Relaxed structures: amorphous Nb41Ti25Te34 oxide

A learned potential made each cell by melting and quenching, and DFT then relaxed it at 0 K.

A cell of the glass, with its volume free (Nb12O68Te11Ti8), relaxed in r2SCAN+rVV10:
99
Lattice="11.3194 0 0 0 11.3194 0 0 0 11.3194" pbc="T T T"
Te 0.213 9.5 0.001
O 3.186 8.601 0.336
O 4.62 3.984 0.563
O 10.531 7.875 0.564
O 8.022 9.16 0.561
Ti 8.969 4.028 0.651
O 7.17 3.312 0.818
O 6.784 0.463 0.904
O 10.861 4.91 1.148
O 8.564 5.792 1.067
Nb 10.394 1.331 1.165
Te 5.574 5.605 1.34
O 5.691 8.031 1.254
Nb 6.46 9.787 1.442
Te 5.929 2.063 1.605
Ti 10.145 6.484 1.842
O 0.338 9.969 1.843
O 3.85 6.269 1.907
Ti 3.831 8.261 2.041
O 0.486 2.098 2.07
O 9.494 3.074 2.243
O 4.63 10.083 2.306
O 9.253 0.364 2.359
O 1.681 4.478 2.58
Nb 11.209 3.871 2.901
O 8.791 7.698 2.893
O 5.059 4.247 2.959
O 0.187 7.408 3
O 2.487 8.899 3.066
O 6.786 2.104 3.291
O 6.878 9.964 3.271
Ti 3.228 4.812 3.408
O 10.041 5.417 3.484
Nb 0.667 9.007 3.616
O 7.424 5.269 3.659
O 4.931 7.933 3.857
Te 9.057 0.046 4.233
Ti 6.636 3.795 4.26
Nb 8.556 6.67 4.323
Nb 5.078 9.846 4.293
O 10.418 10.106 4.279
O 2.888 6.229 4.523
O 3.974 0.037 4.702
O 3.194 3.426 4.654
O 0.201 3.668 4.763
O 10.079 1.511 4.851
O 1.181 8.905 5.448
O 7.958 3.245 5.49
O 9.959 7.207 5.515
O 5.563 4.448 5.558
O 7.314 7.412 5.587
Te 4.17 7.055 5.714
O 3.784 8.934 5.741
O 5.958 10.468 5.849
Ti 4.16 3.435 6.134
O 5.642 1.91 6.164
Nb 10.861 2.708 6.273
Ti 4.618 0.33 6.419
O 0.393 0.923 6.677
Ti 7.453 2.143 6.814
O 10.143 4.825 6.811
O 8.204 0.461 6.869
O 2.693 11.021 7.048
O 3.541 4.81 7.142
Te 10.865 6.621 7.085
O 3.456 1.954 7.196
O 2.619 7.159 7.167
Nb 2.048 9.155 7.183
O 8.47 9.244 7.321
O 1.069 3.116 7.423
Nb 7.205 7.622 7.537
O 9.438 2.69 7.557
O 5.443 7.89 7.62
Te 1.8 1.321 7.917
O 7.161 5.704 7.86
O 0.499 9.241 8.024
Nb 8.623 4.521 8.248
O 9.357 6.736 8.23
Te 9.176 10.726 8.189
O 5.271 0.035 8.306
O 7.169 3.155 8.286
Nb 2.442 5.534 8.562
O 0.643 5.588 8.678
O 3.116 9.296 8.957
O 7.239 8.323 9.417
O 7.884 11.315 9.497
O 3.144 4.034 9.653
O 3.019 6.758 9.807
Nb 6.035 0.272 9.915
O 9.824 9.272 9.938
Te 5.026 4.016 10.008
O 8.92 4.568 10.007
Te 4.224 8.297 10.055
O 5.289 1.932 10.429
Te 8.656 7.886 10.583
O 5.509 5.893 10.679
O 5.339 10.169 10.899
O 10.903 0.001 11.15
O 9.798 2.442 11.161

A cell of the glass, with its volume free (Nb14O71Te10Ti8), relaxed in r2SCAN+rVV10:
103
Lattice="11.1819 0 0 0 11.1819 0 0 0 11.1819" pbc="T T T"
O 0.149 2.682 0.417
Te 10.561 0.938 0.518
Ti 8.933 5.603 0.498
O 3.056 9.814 0.5
O 0.842 7.979 0.65
O 9.329 9.423 0.622
O 0.952 11.112 0.647
O 7.752 1.756 0.843
O 4.631 2.412 0.786
O 1.728 5.28 0.928
O 5.9 8.836 0.859
O 5.593 6.414 0.976
Te 3.748 5.568 1.395
Ti 0.17 4.481 1.504
Nb 10.256 8.073 1.618
O 8.307 6.975 1.669
O 9.025 4.136 1.793
O 5.804 0.485 1.884
O 10.651 6.092 1.95
O 3.581 7.261 2.246
O 10.128 1.37 2.313
Ti 8.546 2.407 2.303
Te 2.47 10.068 2.295
Nb 5.389 8.129 2.428
O 2.889 0.754 2.466
Ti 4.524 1.635 2.486
O 11.007 9.446 2.703
O 0.785 3.71 3.023
O 4.143 9.535 3.03
O 5.131 3.357 3.156
O 6.294 6.648 3.431
O 8.573 10.685 3.363
Ti 6.857 0.061 3.587
O 7.458 1.843 3.616
O 9.384 7.93 3.605
O 3.293 5.309 3.705
Te 8.156 6.392 3.655
O 6.541 9.202 3.711
O 4.915 0.793 4.239
Ti 9.964 9.888 4.195
O 3.066 2.657 4.626
Te 0.645 2.901 4.703
Te 4.337 4.159 4.653
O 9.973 3.254 4.828
O 10.983 0.085 4.992
O 2.363 10.609 5.011
Ti 3.439 0.903 5.277
O 7.463 4.339 5.334
O 0.008 8.708 5.45
O 7.829 7.29 5.547
O 6.795 10.942 5.467
O 1.232 4.468 5.601
O 5.138 7.956 5.562
O 9.811 5.843 5.68
Nb 6.843 9.017 5.711
O 8.839 9.432 5.807
Te 3.284 7.996 5.853
Nb 8.968 4.222 6.24
Nb 9.866 7.686 6.293
Te 0.897 10.706 6.448
Te 6.407 1.954 6.51
O 1.83 1.23 6.691
O 4.377 1.258 6.846
O 3.156 6.315 6.83
O 8.39 2.328 6.905
O 0.449 6.767 7.112
O 3.378 9.234 7.201
Nb 1.535 5.345 7.313
O 10.415 0.429 7.495
O 5.893 3.469 7.575
O 6.461 9.286 7.591
O 2.894 3.665 7.717
O 10.89 4.013 7.698
O 6.835 0.78 7.947
O 8.246 4.9 7.988
O 9.48 8.073 8.074
Nb 8.921 0.958 8.328
Nb 2.973 1.959 8.37
Te 5.146 10.286 8.596
Nb 6.744 4.504 8.985
O 2.356 11.054 9.105
O 5.57 5.948 9.187
O 1.318 5.267 9.297
O 9.627 2.312 9.442
O 1.371 2.369 9.409
O 8.569 10.648 9.404
O 4.346 1.794 9.538
Nb 11.148 3.576 9.499
O 1.931 8.098 9.466
O 4.686 8.709 9.583
O 11.016 9.719 9.74
Nb 9.27 8.848 9.893
O 6.737 2.837 9.962
O 7.397 8.062 9.975
Nb 1.67 9.824 10.251
O 5.963 10.968 10.256
Nb 5.763 7.438 10.475
O 7.594 5.214 10.642
Ti 1.631 6.724 10.598
O 10.483 4.8 10.844
O 9.789 7.203 10.796
O 3.453 6.559 10.889
Nb 5.991 1.507 11.063

A cell of the glass, with its volume free (Nb12O68Te11Ti8), relaxed in r2SCAN+rVV10:
99
Lattice="11.0287 0 0 0 11.0287 0 0 0 11.0287" pbc="T T T"
O 4.065 1.447 0.14
O 5.612 3.772 0.104
O 1.01 8.393 0.161
Ti 10.084 8.572 0.389
O 9.566 3.994 0.507
O 2.934 10.066 0.842
O 8.589 10.086 0.8
O 10.934 10.406 0.761
O 5.537 9.885 1.104
O 9.874 1.682 1.203
O 7.253 2.51 1.321
O 8.526 7.555 1.286
Ti 7.152 9.003 1.275
O 3.02 5.543 1.516
O 5.677 5.958 1.593
Nb 6.075 4.063 1.907
Nb 1.403 9.707 1.896
O 7.956 4.947 1.995
Te 4.113 7.037 2.025
Ti 8.873 3.103 2.239
Nb 9.622 11.003 2.241
O 2.024 2.989 2.412
O 10.611 8.645 2.372
O 1.905 8.008 2.697
O 4.59 3.693 2.92
Ti 7.917 6.606 2.863
O 6.581 8.039 2.857
Nb 2.683 4.449 3.132
O 8.052 9.929 3.138
O 0.254 10.965 3.124
Te 4.448 0.412 3.33
O 8.817 1.409 3.287
O 0.993 5.543 3.341
O 10.027 3.77 3.546
O 2.532 10.447 3.463
O 6.153 1.191 3.636
Nb 0.322 7.216 3.644
O 7.335 3.447 3.795
O 3.973 6.3 3.754
O 9.472 6.808 3.804
O 5.173 9.846 4.238
O 6.964 6.007 4.35
Te 6.983 9.308 4.627
O 0.71 2.003 4.684
Ti 7.525 1.557 4.772
O 3.645 1.18 4.851
Nb 1.627 0.34 5.021
O 2.764 4.484 5.144
Te 10.542 3.308 5.299
Ti 6.979 4.53 5.32
O 0.813 7.553 5.408
O 7.543 10.918 5.536
O 0.34 10.237 5.61
O 9.13 2.213 5.756
O 5.292 4.851 6.048
Te 3.734 5.9 5.988
O 6.426 2.529 6.062
O 2.664 9.738 6.163
O 8.4 4.887 6.432
O 1.924 1.099 6.852
O 9.799 8.771 6.931
O 5.249 8.544 7.042
Nb 0.944 8.807 7.007
Te 4.797 2.287 7.054
O 4.965 0.403 7.221
Te 9.497 6.192 7.444
Nb 3.984 9.77 7.578
O 3.289 5.158 7.698
O 7.463 9.5 8.069
O 2.559 8.351 8.166
Te 9.263 10.086 8.178
O 0.581 10.233 8.245
O 0.364 7.39 8.261
O 8.042 6.901 8.352
Ti 1.544 0.915 8.574
O 5.756 2.718 8.643
O 5.427 6.417 8.692
O 10.85 1.703 8.763
Nb 6.399 8.064 8.829
O 9.69 4.947 8.927
O 2.693 2.479 8.972
O 3.095 10.841 9.148
O 4.973 9.367 9.358
Te 3.863 5.578 9.548
O 1.872 5.683 9.672
Ti 1.65 7.44 9.718
O 9.595 9 9.696
O 8.439 2.348 9.87
O 6.263 0.476 10.284
Nb 6.665 2.235 10.317
O 3.562 7.296 10.403
Nb 10.486 2.401 10.46
O 0.711 3.705 10.501
Te 8.909 5.564 10.646
O 6.808 8.131 10.612
Te 2.545 2.787 10.842
Nb 4.384 10.661 10.757
O 1.288 1.332 10.867
O 10.397 6.638 10.929

A cell of the glass, with its volume free (Nb14O71Te11Ti7), relaxed in r2SCAN+rVV10:
103
Lattice="11.4906 0 0 0 11.4906 0 0 0 11.4906" pbc="T T T"
Nb 5.89 2.458 0.167
O 4.609 8.377 0.288
O 1.395 0.267 0.645
O 7.525 2.107 0.777
O 7.722 10.898 0.796
O 5.022 0.869 0.917
O 0.379 3.061 1.005
O 1.033 5.566 0.976
Nb 1.999 10.06 1.014
O 9.876 1.355 1.063
O 2.782 2.71 1.13
Te 10.009 3.237 1.175
O 7.851 4.972 1.183
Te 8.404 6.774 1.393
O 5.376 3.635 1.571
O 10.204 6.239 1.607
Nb 4.015 7.005 1.594
O 2.192 7.987 1.599
O 5.773 6.418 1.659
Ti 1.888 4.075 1.923
O 0.33 9.457 1.933
Ti 8.458 0.626 2.121
Nb 0.352 7.3 2.05
O 3.413 10.524 2.062
O 3.307 5.309 2.204
Ti 6.451 4.776 2.447
Nb 5.03 0.231 2.672
O 9.413 10.787 2.885
O 6.826 0.694 2.972
O 7.961 6.308 3.299
O 10.398 8.028 3.403
O 0.961 6.473 3.541
O 1.175 3.894 3.561
O 4.013 7.455 3.565
Nb 10.804 9.806 3.642
O 4.166 1.448 3.727
O 9.361 1.826 3.718
O 7.144 3.573 3.739
O 5.343 10.117 3.779
O 5.544 5.378 4.119
O 0.949 10.228 4.533
Te 3.773 5.845 4.641
O 10.151 5.456 4.687
Ti 0.328 4.971 4.835
Ti 8.64 6.593 4.985
O 7.979 8.394 5.068
Te 4.141 9.58 5.122
Nb 6.477 3.989 5.419
Nb 9.695 2.092 5.47
O 4.482 3.734 5.542
O 10.19 9.998 5.486
O 2.206 2.141 5.62
Nb 4.039 1.803 5.677
O 6.118 1.896 5.726
O 11.271 3.337 5.795
O 7.365 5.651 5.948
O 4.033 11.319 5.887
O 11.328 0.864 5.976
O 8.354 3.229 6.054
O 1.265 5.845 6.287
O 4.387 6.617 6.252
O 5.483 9.028 6.289
O 8.652 0.706 6.437
O 9.764 7.434 6.517
Nb 0.499 10.388 6.537
O 1.689 8.685 6.648
Te 8.771 9.051 6.665
Te 0.916 2.05 7.101
Nb 7.213 1.54 7.326
O 1.525 0.161 7.546
O 6.31 3.516 7.537
Te 0.83 7.234 7.524
Nb 5.635 7.475 7.582
O 4.003 1.801 7.654
O 10.972 9.666 7.842
O 10.422 2.18 7.94
O 7.396 7.958 7.853
O 6.267 0.139 7.954
O 5.837 5.854 8.556
O 8.016 2.404 8.917
Te 7.192 4.49 8.929
O 2.134 6.909 8.943
O 4.654 8.39 8.885
Te 4.265 0.507 8.998
O 11.211 5.741 9.577
Nb 9.909 1.845 9.677
O 9.144 0.063 9.845
O 5.541 1.468 9.967
Te 10.209 7.484 10.03
O 2.917 1.357 10.077
O 0.143 1.636 10.204
Ti 3.557 8.108 10.335
O 1.785 3.958 10.357
O 6.197 3.979 10.414
Nb 1.385 5.674 10.542
Te 8.027 10.24 10.595
O 2.458 9.53 10.719
O 9.649 3.428 10.809
O 8.82 6.501 10.816
O 9.436 9.134 11.128
O 3.189 6.458 11.174
Ti 1.722 1.937 11.293
O 0.161 7.616 11.261

A cell of the glass, with its volume free (Nb12O66Te10Ti8), relaxed in r2SCAN+rVV10:
96
Lattice="10.9268 0 0 0 10.9268 0 0 0 10.9268" pbc="T T T"
O 1.063 0.581 -0.001
O 7.52 3.146 0.2
O 2.904 5.155 0.365
O 0.351 4.416 0.497
Ti 1.481 9.692 0.47
O 6.958 6.546 0.636
O 3.43 10.552 0.588
O 5.203 4.602 0.708
Nb 7.868 1.32 0.784
O 9.765 1.622 0.804
O 5.819 9.249 0.758
O 10.671 9.338 0.976
O 5.903 1.112 1.091
Te 9.68 7.741 1.136
Te 0.59 2.053 1.348
Nb 7.261 4.534 1.445
Ti 4.034 8.375 1.525
O 8.928 5.259 1.592
O 2.259 8.488 1.587
O 0.004 6.891 2.219
O 8.115 10.857 2.185
Ti 0.02 5.013 2.312
Nb 3.678 5.011 2.283
O 4.312 6.857 2.354
O 1.017 0.596 2.592
O 3.752 3.141 2.635
O 7.811 3.058 2.724
O 1.798 5.04 2.674
O 10.607 3.094 2.887
O 5.949 4.933 2.957
O 4.306 9.611 3
O 8.876 8.234 3.19
Te 7.441 9.506 3.358
Te 5.026 1.911 3.536
O 9.896 5.245 4.023
O 3.461 1.028 4.196
Ti 8.857 3.413 4.271
O 3.808 5.329 4.314
Te 1.162 1.096 4.446
O 5.679 0.287 4.737
Nb 3.943 9.937 4.741
O 10.489 0.121 4.784
Ti 5.787 4.841 4.759
O 3.074 8.081 4.89
O 8.088 10.231 4.928
O 1.91 10.324 4.944
O 5.222 3.113 5.012
O 7.619 4.669 4.997
Nb 9.385 6.792 4.993
O 10.777 8.021 5.168
O 8.098 2.024 5.277
O 5.447 8.783 5.321
O 7.624 7.535 5.354
O 10.313 3.136 5.63
Te 3.288 6.51 5.875
Ti 7.127 0.603 6.035
O 5.19 6.097 6.127
Nb 0.039 9.692 6.167
O 9.5 6.099 6.679
Te 6.435 8.16 6.751
O 3.975 10.555 6.847
O 0.263 0.76 7.127
O 5.886 1.488 7.11
Nb 9.672 2.258 7.126
O 1.445 9.116 7.238
O 9.557 9.287 7.265
O 6.959 9.904 7.278
O 8.498 0.773 7.455
O 3.747 7.784 7.473
Te 4.065 1.436 7.636
O 8.285 3.437 7.794
Te 7.31 5.012 7.989
Nb 3.084 9.3 8.352
O 2.464 0.345 8.601
O 0.488 5.343 8.579
Te 10.179 6.762 8.684
Ti 8.61 10.242 8.716
O 10.571 2.537 8.761
O 3.23 5.081 8.85
Ti 0.711 1.029 9.026
O 5.925 6.693 9.005
O 6.003 4.255 9.123
O 8.628 5.719 9.258
O 4.826 9.573 9.294
O 10.197 10.708 9.326
O 4.701 1.386 9.43
O 7.954 8.625 9.569
O 1.912 2.753 9.692
O 1.972 8.888 9.836
Nb 1.588 4.489 9.97
Nb 4.62 5.473 10.015
O 7.594 0.329 10.176
Nb 6.427 7.87 10.444
O 10.68 6.964 10.529
Nb 5.009 0.022 10.748
O 4.412 7.315 10.755

A cell of the glass, with its volume free (Nb12O68Te11Ti8), relaxed in r2SCAN+rVV10:
99
Lattice="11.0598 0 0 0 11.0598 0 0 0 11.0598" pbc="T T T"
O 10.767 7.246 0.019
O 5.663 9.936 0.001
O 9.742 1.143 0.059
Ti 1.145 6.198 0.446
O 5.251 5.077 0.491
O 1.373 0.057 0.857
O 10.646 4.929 0.913
O 0.882 2.461 1.074
O 6.08 7.784 1.147
Ti 3.556 4.45 1.516
O 1.57 7.715 1.484
Nb 10.785 8.775 1.478
O 7.848 5.743 1.581
O 4.997 0.564 1.678
Nb 8.529 0.632 1.718
O 7.508 10.212 1.756
Ti 5.565 9.765 1.859
O 1.832 5.037 1.996
O 3.508 2.606 2.129
O 4.002 6.394 2.145
Ti 2.017 1.362 2.208
O 7.167 2.035 2.192
Nb 6.143 6.031 2.181
O 3.819 9.097 2.201
O 10.139 10.565 2.193
Nb 0.129 3.681 2.4
O 9.62 7.8 2.351
O 9.641 2.603 2.517
Nb 5.45 2.266 2.771
O 5.321 4.228 2.786
Te 2.913 7.686 3.069
O 0.737 8.993 3.312
O 1.927 0.168 3.537
O 1.221 2.58 3.504
O 5.944 10.106 3.704
O 8.483 0.625 3.794
O 6.265 6.814 3.84
O 10.666 4.793 3.947
Te 8.176 8.39 4.257
O 5.198 1.658 4.446
Te 0.131 10.428 4.368
Te 9.209 2.146 4.605
O 7.758 3.4 4.624
O 8.873 6.64 4.743
O 4.119 8.545 4.744
Te 4.449 10.493 4.784
Te 10.767 6.419 4.917
O 3.949 6.05 5.056
O 9.703 9.151 5.077
O 2.13 3.984 5.686
Nb 5.446 7.262 5.843
O 7.098 8.287 5.838
O 1.027 9.777 5.929
Te 2.074 2.062 5.951
O 8.266 1.608 6.342
Te 3.896 4.667 6.354
O 5.368 10.489 6.397
O 0.35 1.889 6.499
Te 7.199 3.157 6.598
O 5.877 5.719 6.734
O 10.765 5.843 6.651
O 8.691 4.271 7.117
O 4.538 8.076 7.272
O 2.968 5.776 7.546
O 3.015 2.321 7.619
O 2.857 10.502 7.69
Ti 1.099 9.661 7.79
Te 10.473 4.116 7.908
Ti 4.495 9.976 8.015
O 10.285 8.757 8.153
O 1.846 8.152 8.281
O 7.09 2.477 8.522
O 4.434 4.045 8.72
Ti 3.28 7.132 8.794
O 8.664 10.857 8.802
O 9.862 2.519 8.929
O 6.962 8.904 8.902
O 5.347 0.274 8.958
O 0.609 10.867 9.181
O 10.133 5.35 9.276
Nb 8.964 8.979 9.34
Nb 8.386 1.484 9.471
O 5.181 6.519 9.476
O 1.302 2.527 9.597
Nb 3.211 2.671 9.559
O 4.185 8.746 9.571
Te 5.902 4.438 9.853
O 2.38 6.419 10.24
O 8.1 7.183 10.248
Nb 5.949 8.091 10.227
O 3.387 1.061 10.456
Nb 0.542 1.047 10.563
O 5.257 2.704 10.6
Ti 5.331 0.743 10.681
O 8.256 4.042 10.67
O 7.296 1.028 10.989
O 2.934 3.979 10.969
Nb 9.076 5.596 10.972
O 9.695 9.486 10.954
